Relaxed surfaces of MoNb3C4 (Pm-3m)

Miller indices refer to the conventional cell with roughly a = 4.5 Å. A slab's termination, or an adsorbate's site, needn't be the most stable one. Unless it was free, the lattice is the bulk crystal's, which may come from another functional.

A (100) slab (12 C, 3 Mo and 9 Nb atoms), relaxed in r2SCAN with the first 8 atoms held:
24
Lattice="4.451 0 0 0 4.451 0 0 0 25.9075" pbc="T T F"
Mo 0 0 11.841
C 2.226 0 11.841
C 0 2.226 11.841
Nb 2.226 2.226 11.841
C 0 0 14.067
Nb 2.226 0 14.067
Nb 0 2.226 14.067
C 2.226 2.226 14.067
C 2.226 0 7.348
C 0 2.226 7.348
Nb 2.226 2.226 7.515
Mo 0 0 7.591
C 0 0 9.609
C 2.226 2.226 9.592
Nb 2.226 0 9.654
Nb 0 2.226 9.654
Mo 0 0 16.216
C 2.226 0 16.327
C 0 2.226 16.327
Nb 2.226 2.226 16.257
Nb 2.226 0 18.385
Nb 0 2.226 18.385
C 2.226 2.226 18.528
C 0 0 18.612

A (310) slab (32 C, 8 Mo and 24 Nb atoms), relaxed in r2SCAN with the first 20 atoms held:
64
Lattice="4.451 0 0 0 14.0753 0 0 0 26.0403" pbc="T T F"
C 0 2.111 11.613
Nb 2.226 2.111 11.613
C 0 9.149 11.613
Nb 2.226 9.149 11.613
Nb 0 0 12.316
C 2.226 0 12.316
Mo 0 7.038 12.316
C 2.226 7.038 12.316
C 0 4.926 13.02
Nb 2.226 4.926 13.02
C 0 11.964 13.02
Nb 2.226 11.964 13.02
Mo 0 2.815 13.724
C 2.226 2.815 13.724
Nb 0 9.853 13.724
C 2.226 9.853 13.724
C 0 0.704 14.428
Nb 2.226 0.704 14.428
C 0 7.741 14.428
Nb 2.226 7.741 14.428
C 0 0.625 7.401
Nb 2.226 0.566 7.595
C 2.226 5.562 8.103
C 2.226 12.693 8.085
Nb 0 12.679 8.287
Mo 0 5.475 8.374
C 0 3.548 8.702
C 0 10.553 8.668
Nb 2.226 3.607 8.931
Nb 2.226 10.629 8.941
Mo 0 1.654 9.378
C 2.226 1.386 9.475
C 2.226 8.515 9.473
Nb 0 8.63 9.606
Nb 2.226 6.497 10.098
C 0 6.387 10.163
C 0 13.396 10.217
Nb 2.226 13.352 10.296
C 2.226 4.254 10.903
Mo 0 11.278 10.933
C 2.226 11.255 10.909
Nb 0 4.207 10.957
Nb 0 5.634 15.08
C 2.226 5.622 15.128
C 2.226 12.636 15.139
Mo 0 12.727 15.084
Nb 2.226 3.51 15.748
C 0 3.518 15.808
C 0 10.525 15.898
Nb 2.226 10.379 15.956
Mo 0 8.221 16.405
Nb 0 1.278 16.618
C 2.226 1.431 16.593
C 2.226 8.386 16.608
Nb 2.226 6.274 17.094
Nb 2.226 13.287 17.092
C 0 6.342 17.296
C 0 13.344 17.315
Mo 0 4.241 17.678
Nb 0 11.387 17.764
C 2.226 4.249 17.949
C 2.226 11.321 17.957
Nb 2.226 2.341 18.474
C 0 2.314 18.652
